Relaxed surfaces of SmNi4P2 (Pnnm)

Miller indices refer to the conventional cell with roughly a = 10.5 Å, b = 13.9 Å, c = 3.7 Å. A slab's termination, or an adsorbate's site, needn't be the most stable one. Unless it was free, the lattice is the bulk crystal's, which may come from another functional.

A (100) slab (24 Ni, 12 P and 6 Sm atoms), relaxed in RPBE with the first 28 atoms held:
42
Lattice="3.7679 0 0 0 14.2344 0 0 0 25.555" pbc="T T F"
P 0 2.138 6.395
Ni 1.884 0.814 6.551
Ni 0 4.375 6.954
Sm 1.884 11.132 7.02
Ni 0 13.478 6.997
P 0 8.838 7.337
Ni 1.884 2.961 7.702
P 1.884 5.325 7.909
Ni 0 6.628 8.149
Ni 0 1.298 8.453
Ni 1.884 8.366 8.476
Ni 1.884 13.713 8.754
P 0 12.389 8.935
Ni 0 10.201 9.222
P 1.884 1.677 9.66
Sm 0 3.945 9.861
Ni 1.884 6.271 10.107
Ni 0 8.028 10.377
P 1.884 9.368 10.443
Ni 1.884 11.691 10.425
Sm 0 0 11.166
Ni 1.884 2.544 11.907
P 1.884 4.867 11.889
Ni 0 6.207 11.955
Ni 1.884 7.963 12.224
Sm 0 10.289 12.47
P 1.884 12.557 12.672
Ni 0 4.047 13.109
P 0 1.837 13.382
Ni 1.884 0.507 13.565
Ni 1.884 5.78 13.917
Ni 0 12.9 13.91
Ni 0 7.634 14.115
P 1.884 8.995 14.323
Ni 1.884 11.255 14.642
P 0 5.451 15.183
Ni 0 0.734 15.328
Sm 1.884 3.023 15.288
Ni 0 9.783 15.485
Ni 1.884 13.395 15.78
P 0 12.049 15.993
Sm 1.884 7.253 16.462

A (100) slab (24 Ni, 12 P and 6 Sm atoms), relaxed in RPBE with the first 26 atoms held:
42
Lattice="3.7679 0 0 0 14.2344 0 0 0 25.555" pbc="T T F"
Sm 1.884 7.257 6.594
P 0 12.052 7.064
Ni 1.884 13.391 7.269
Ni 0 9.785 7.57
Ni 0 0.727 7.7
Sm 1.884 3.035 7.754
P 0 5.454 7.873
Ni 1.884 11.257 8.415
P 1.884 8.997 8.734
Ni 0 7.636 8.94
Ni 1.884 5.779 9.14
Ni 0 12.909 9.146
Ni 1.884 0.539 9.465
P 0 1.831 9.647
Ni 0 4.047 9.946
P 1.884 12.557 10.383
Sm 0 10.289 10.585
Ni 1.884 7.963 10.831
Ni 1.884 2.544 11.148
Ni 0 6.207 11.1
P 1.884 4.867 11.166
Sm 0 0 11.889
P 1.884 9.368 12.612
Ni 1.884 11.691 12.63
Ni 0 8.028 12.678
Ni 1.884 6.271 12.948
Sm 0 3.975 13.197
P 1.884 1.674 13.332
Ni 0 10.202 13.832
P 0 12.393 14.115
Ni 1.884 13.719 14.291
Ni 0 1.312 14.563
Ni 1.884 8.367 14.58
Ni 0 6.627 14.914
P 1.884 5.321 15.148
Ni 1.884 2.955 15.324
P 0 8.842 15.718
Sm 1.884 11.139 16.029
Ni 0 13.496 16.044
Ni 0 4.363 16.098
Ni 1.884 0.816 16.486
P 0 2.122 16.633

A (100) slab with H added as an adsorbate (1 H, 48 Ni, 24 P and 12 Sm atoms), relaxed in RPBE with the first 56 atoms held:
85
Lattice="7.5358 0 0 0 14.2344 0 0 0 25.555" pbc="T T F"
P 0 2.138 6.395
P 3.768 2.138 6.395
Ni 1.884 0.814 6.551
Ni 5.652 0.814 6.551
Ni 0 4.375 6.954
Ni 3.768 4.375 6.954
Sm 1.884 11.132 7.02
Sm 5.652 11.132 7.02
Ni 0 13.478 6.997
Ni 3.768 13.478 6.997
P 0 8.838 7.337
P 3.768 8.838 7.337
Ni 1.884 2.961 7.702
Ni 5.652 2.961 7.702
P 1.884 5.325 7.909
P 5.652 5.325 7.909
Ni 0 6.628 8.149
Ni 3.768 6.628 8.149
Ni 0 1.298 8.453
Ni 3.768 1.298 8.453
Ni 1.884 8.366 8.476
Ni 5.652 8.366 8.476
Ni 1.884 13.713 8.754
Ni 5.652 13.713 8.754
P 0 12.389 8.935
P 3.768 12.389 8.935
Ni 0 10.201 9.222
Ni 3.768 10.201 9.222
P 1.884 1.677 9.66
P 5.652 1.677 9.66
Sm 0 3.945 9.861
Sm 3.768 3.945 9.861
Ni 1.884 6.271 10.107
Ni 5.652 6.271 10.107
Ni 0 8.028 10.377
Ni 3.768 8.028 10.377
P 1.884 9.368 10.443
P 5.652 9.368 10.443
Ni 1.884 11.691 10.425
Ni 5.652 11.691 10.425
Sm 0 0 11.166
Sm 3.768 0 11.166
Ni 1.884 2.544 11.907
Ni 5.652 2.544 11.907
P 1.884 4.867 11.889
P 5.652 4.867 11.889
Ni 0 6.207 11.955
Ni 3.768 6.207 11.955
Ni 1.884 7.963 12.224
Ni 5.652 7.963 12.224
Sm 0 10.289 12.47
Sm 3.768 10.289 12.47
P 1.884 12.557 12.672
P 5.652 12.557 12.672
Ni 0 4.047 13.109
Ni 3.768 4.047 13.109
P 0 1.836 13.384
P 3.768 1.834 13.386
Ni 1.883 0.507 13.568
Ni 5.652 0.507 13.568
Ni 1.881 5.782 13.921
Ni 5.655 5.782 13.921
Ni 0 12.918 13.898
Ni 3.768 12.886 13.909
Ni 0 7.648 14.064
Ni 3.768 7.632 14.149
P 1.879 8.999 14.307
P 5.657 8.999 14.307
Ni 1.853 11.244 14.647
Ni 5.683 11.244 14.647
P 3.768 5.447 15.171
P 0 5.459 15.184
Ni 0 0.734 15.335
Ni 3.768 0.719 15.331
Sm 1.884 3.026 15.289
Sm 5.652 3.026 15.289
Ni 3.768 9.806 15.483
Ni 0 9.736 15.636
Ni 1.882 13.385 15.789
Ni 5.654 13.385 15.79
P 0 12.053 15.96
P 3.768 12.058 15.988
Sm 1.84 7.3 16.46
Sm 5.696 7.3 16.46
H 0 8.717 17.005

A (100) slab with H added as an adsorbate (1 H, 48 Ni, 24 P and 12 Sm atoms), relaxed in RPBE with the first 56 atoms held:
85
Lattice="7.5358 0 0 0 14.2344 0 0 0 25.555" pbc="T T F"
P 0 2.138 6.395
P 3.768 2.138 6.395
Ni 1.884 0.814 6.551
Ni 5.652 0.814 6.551
Ni 0 4.375 6.954
Ni 3.768 4.375 6.954
Sm 1.884 11.132 7.02
Sm 5.652 11.132 7.02
Ni 0 13.478 6.997
Ni 3.768 13.478 6.997
P 0 8.838 7.337
P 3.768 8.838 7.337
Ni 1.884 2.961 7.702
Ni 5.652 2.961 7.702
P 1.884 5.325 7.909
P 5.652 5.325 7.909
Ni 0 6.628 8.149
Ni 3.768 6.628 8.149
Ni 0 1.298 8.453
Ni 3.768 1.298 8.453
Ni 1.884 8.366 8.476
Ni 5.652 8.366 8.476
Ni 1.884 13.713 8.754
Ni 5.652 13.713 8.754
P 0 12.389 8.935
P 3.768 12.389 8.935
Ni 0 10.201 9.222
Ni 3.768 10.201 9.222
P 1.884 1.677 9.66
P 5.652 1.677 9.66
Sm 0 3.945 9.861
Sm 3.768 3.945 9.861
Ni 1.884 6.271 10.107
Ni 5.652 6.271 10.107
Ni 0 8.028 10.377
Ni 3.768 8.028 10.377
P 1.884 9.368 10.443
P 5.652 9.368 10.443
Ni 1.884 11.691 10.425
Ni 5.652 11.691 10.425
Sm 0 0 11.166
Sm 3.768 0 11.166
Ni 1.884 2.544 11.907
Ni 5.652 2.544 11.907
P 1.884 4.867 11.889
P 5.652 4.867 11.889
Ni 0 6.207 11.955
Ni 3.768 6.207 11.955
Ni 1.884 7.963 12.224
Ni 5.652 7.963 12.224
Sm 0 10.289 12.47
Sm 3.768 10.289 12.47
P 1.884 12.557 12.672
P 5.652 12.557 12.672
Ni 0 4.047 13.109
Ni 3.768 4.047 13.109
P 0 1.833 13.383
P 3.768 1.839 13.374
Ni 1.884 0.507 13.564
Ni 5.652 0.507 13.564
Ni 1.914 5.8 13.908
Ni 5.621 5.801 13.908
Ni 0 12.898 13.898
Ni 3.768 12.901 13.905
Ni 0 7.637 14.135
Ni 3.768 7.642 14.128
P 1.894 8.997 14.343
P 5.641 8.997 14.343
Ni 1.891 11.267 14.645
Ni 5.645 11.267 14.645
P 0 5.41 15.097
P 3.768 5.445 15.224
Ni 0 0.72 15.329
Ni 3.768 0.735 15.323
Sm 1.889 3.018 15.287
Sm 5.647 3.018 15.287
Ni 0 9.83 15.423
Ni 3.768 9.805 15.486
Ni 1.893 13.408 15.787
Ni 5.643 13.408 15.787
P 0 12.104 15.991
P 3.768 12.069 15.995
Sm 1.783 7.21 16.509
Sm 5.753 7.211 16.509
H 0 7.294 17.891

A (100) slab with H added as an adsorbate (1 H, 48 Ni, 24 P and 12 Sm atoms), relaxed in RPBE with the first 56 atoms held:
85
Lattice="7.5358 0 0 0 14.2344 0 0 0 25.555" pbc="T T F"
P 0 2.138 6.395
P 3.768 2.138 6.395
Ni 1.884 0.814 6.551
Ni 5.652 0.814 6.551
Ni 0 4.375 6.954
Ni 3.768 4.375 6.954
Sm 1.884 11.132 7.02
Sm 5.652 11.132 7.02
Ni 0 13.478 6.997
Ni 3.768 13.478 6.997
P 0 8.838 7.337
P 3.768 8.838 7.337
Ni 1.884 2.961 7.702
Ni 5.652 2.961 7.702
P 1.884 5.325 7.909
P 5.652 5.325 7.909
Ni 0 6.628 8.149
Ni 3.768 6.628 8.149
Ni 0 1.298 8.453
Ni 3.768 1.298 8.453
Ni 1.884 8.366 8.476
Ni 5.652 8.366 8.476
Ni 1.884 13.713 8.754
Ni 5.652 13.713 8.754
P 0 12.389 8.935
P 3.768 12.389 8.935
Ni 0 10.201 9.222
Ni 3.768 10.201 9.222
P 1.884 1.677 9.66
P 5.652 1.677 9.66
Sm 0 3.945 9.861
Sm 3.768 3.945 9.861
Ni 1.884 6.271 10.107
Ni 5.652 6.271 10.107
Ni 0 8.028 10.377
Ni 3.768 8.028 10.377
P 1.884 9.368 10.443
P 5.652 9.368 10.443
Ni 1.884 11.691 10.425
Ni 5.652 11.691 10.425
Sm 0 0 11.166
Sm 3.768 0 11.166
Ni 1.884 2.544 11.907
Ni 5.652 2.544 11.907
P 1.884 4.867 11.889
P 5.652 4.867 11.889
Ni 0 6.207 11.955
Ni 3.768 6.207 11.955
Ni 1.884 7.963 12.224
Ni 5.652 7.963 12.224
Sm 0 10.289 12.47
Sm 3.768 10.289 12.47
P 1.884 12.557 12.672
P 5.652 12.557 12.672
Ni 0 4.047 13.109
Ni 3.768 4.047 13.109
P 0.001 1.831 13.363
P 3.769 1.841 13.394
Ni 1.871 0.51 13.561
Ni 5.666 0.51 13.561
Ni 1.89 5.772 13.92
Ni 5.647 5.772 13.92
Ni 3.768 12.895 13.909
Ni 0 12.966 13.949
Ni 0 7.628 14.109
Ni 3.768 7.63 14.116
P 1.883 8.989 14.317
P 5.653 8.989 14.317
Ni 1.874 11.245 14.631
Ni 5.662 11.245 14.631
P 3.768 5.439 15.191
P 0 5.461 15.177
Ni 3.769 0.724 15.313
Sm 1.86 3.018 15.308
Sm 5.677 3.018 15.308
Ni 0.001 0.776 15.408
Ni 0 9.767 15.486
Ni 3.768 9.779 15.484
Ni 1.904 13.361 15.78
Ni 5.633 13.361 15.78
P 0 12.027 15.983
P 3.768 12.031 15.99
H 0 1.96 16.498
Sm 1.883 7.257 16.464
Sm 5.653 7.257 16.464

A (100) slab with CH3 added as an adsorbate (1 C, 3 H, 48 Ni, 24 P and 12 Sm atoms), relaxed in RPBE with the first 56 atoms held:
88
Lattice="7.5358 0 0 0 14.2344 0 0 0 25.555" pbc="T T F"
P 0 2.138 6.395
P 3.768 2.138 6.395
Ni 1.884 0.814 6.551
Ni 5.652 0.814 6.551
Ni 0 4.375 6.954
Ni 3.768 4.375 6.954
Sm 1.884 11.132 7.02
Sm 5.652 11.132 7.02
Ni 0 13.478 6.997
Ni 3.768 13.478 6.997
P 0 8.838 7.337
P 3.768 8.838 7.337
Ni 1.884 2.961 7.702
Ni 5.652 2.961 7.702
P 1.884 5.325 7.909
P 5.652 5.325 7.909
Ni 0 6.628 8.149
Ni 3.768 6.628 8.149
Ni 0 1.298 8.453
Ni 3.768 1.298 8.453
Ni 1.884 8.366 8.476
Ni 5.652 8.366 8.476
Ni 1.884 13.713 8.754
Ni 5.652 13.713 8.754
P 0 12.389 8.935
P 3.768 12.389 8.935
Ni 0 10.201 9.222
Ni 3.768 10.201 9.222
P 1.884 1.677 9.66
P 5.652 1.677 9.66
Sm 0 3.945 9.861
Sm 3.768 3.945 9.861
Ni 1.884 6.271 10.107
Ni 5.652 6.271 10.107
Ni 0 8.028 10.377
Ni 3.768 8.028 10.377
P 1.884 9.368 10.443
P 5.652 9.368 10.443
Ni 1.884 11.691 10.425
Ni 5.652 11.691 10.425
Sm 0 0 11.166
Sm 3.768 0 11.166
Ni 1.884 2.544 11.907
Ni 5.652 2.544 11.907
P 1.884 4.867 11.889
P 5.652 4.867 11.889
Ni 0 6.207 11.955
Ni 3.768 6.207 11.955
Ni 1.884 7.963 12.224
Ni 5.652 7.963 12.224
Sm 0 10.289 12.47
Sm 3.768 10.289 12.47
P 1.884 12.557 12.672
P 5.652 12.557 12.672
Ni 0 4.047 13.109
Ni 3.768 4.047 13.109
P 0 1.834 13.385
P 3.768 1.839 13.375
Ni 1.884 0.508 13.564
Ni 5.652 0.508 13.564
Ni 1.916 5.795 13.908
Ni 5.62 5.796 13.908
Ni 0 12.899 13.9
Ni 3.768 12.905 13.906
Ni 0 7.636 14.131
Ni 3.77 7.637 14.132
P 1.895 8.992 14.344
P 5.641 8.993 14.344
Ni 1.894 11.264 14.647
Ni 5.641 11.265 14.645
P 0 5.413 15.1
P 3.767 5.447 15.231
Ni 0 0.72 15.33
Ni 3.768 0.737 15.324
Sm 1.89 3.022 15.286
Sm 5.645 3.023 15.286
Ni 7.535 9.83 15.417
Ni 3.769 9.796 15.49
Ni 1.894 13.407 15.784
Ni 5.642 13.406 15.784
P 0 12.1 15.991
P 3.768 12.062 15.993
Sm 1.764 7.212 16.52
Sm 5.771 7.207 16.522
C 7.484 7.391 18.495
H 7.019 8.346 18.818
H 6.872 6.578 18.949
H 0.876 7.354 19.106

A (100) slab with CH3 added as an adsorbate (1 C, 3 H, 48 Ni, 24 P and 12 Sm atoms), relaxed in RPBE with the first 56 atoms held:
88
Lattice="7.5358 0 0 0 14.2344 0 0 0 25.555" pbc="T T F"
P 0 2.138 6.395
P 3.768 2.138 6.395
Ni 1.884 0.814 6.551
Ni 5.652 0.814 6.551
Ni 0 4.375 6.954
Ni 3.768 4.375 6.954
Sm 1.884 11.132 7.02
Sm 5.652 11.132 7.02
Ni 0 13.478 6.997
Ni 3.768 13.478 6.997
P 0 8.838 7.337
P 3.768 8.838 7.337
Ni 1.884 2.961 7.702
Ni 5.652 2.961 7.702
P 1.884 5.325 7.909
P 5.652 5.325 7.909
Ni 0 6.628 8.149
Ni 3.768 6.628 8.149
Ni 0 1.298 8.453
Ni 3.768 1.298 8.453
Ni 1.884 8.366 8.476
Ni 5.652 8.366 8.476
Ni 1.884 13.713 8.754
Ni 5.652 13.713 8.754
P 0 12.389 8.935
P 3.768 12.389 8.935
Ni 0 10.201 9.222
Ni 3.768 10.201 9.222
P 1.884 1.677 9.66
P 5.652 1.677 9.66
Sm 0 3.945 9.861
Sm 3.768 3.945 9.861
Ni 1.884 6.271 10.107
Ni 5.652 6.271 10.107
Ni 0 8.028 10.377
Ni 3.768 8.028 10.377
P 1.884 9.368 10.443
P 5.652 9.368 10.443
Ni 1.884 11.691 10.425
Ni 5.652 11.691 10.425
Sm 0 0 11.166
Sm 3.768 0 11.166
Ni 1.884 2.544 11.907
Ni 5.652 2.544 11.907
P 1.884 4.867 11.889
P 5.652 4.867 11.889
Ni 0 6.207 11.955
Ni 3.768 6.207 11.955
Ni 1.884 7.963 12.224
Ni 5.652 7.963 12.224
Sm 0 10.289 12.47
Sm 3.768 10.289 12.47
P 1.884 12.557 12.672
P 5.652 12.557 12.672
Ni 0 4.047 13.109
Ni 3.768 4.047 13.109
P 0 1.835 13.387
P 3.768 1.835 13.388
Ni 1.884 0.509 13.571
Ni 5.652 0.509 13.571
Ni 1.884 5.786 13.921
Ni 5.652 5.786 13.921
Ni 0 12.921 13.893
Ni 3.768 12.883 13.91
Ni 0 7.645 14.074
Ni 3.768 7.639 14.127
P 1.874 8.997 14.304
P 5.662 8.997 14.304
Ni 1.842 11.237 14.648
Ni 5.693 11.237 14.648
P 0 5.457 15.186
P 3.768 5.457 15.184
Ni 0 0.727 15.339
Ni 3.768 0.72 15.331
Sm 1.884 3.03 15.288
Sm 5.652 3.03 15.288
Ni 3.768 9.801 15.482
Ni 0 9.697 15.704
Ni 1.889 13.38 15.787
Ni 5.647 13.38 15.787
P 3.768 12.047 15.986
P 0 12.064 15.954
Sm 1.845 7.31 16.455
Sm 5.691 7.31 16.455
C 0 8.919 17.714
H 0 7.883 18.187
H 0.871 9.408 18.19
H 6.665 9.408 18.19
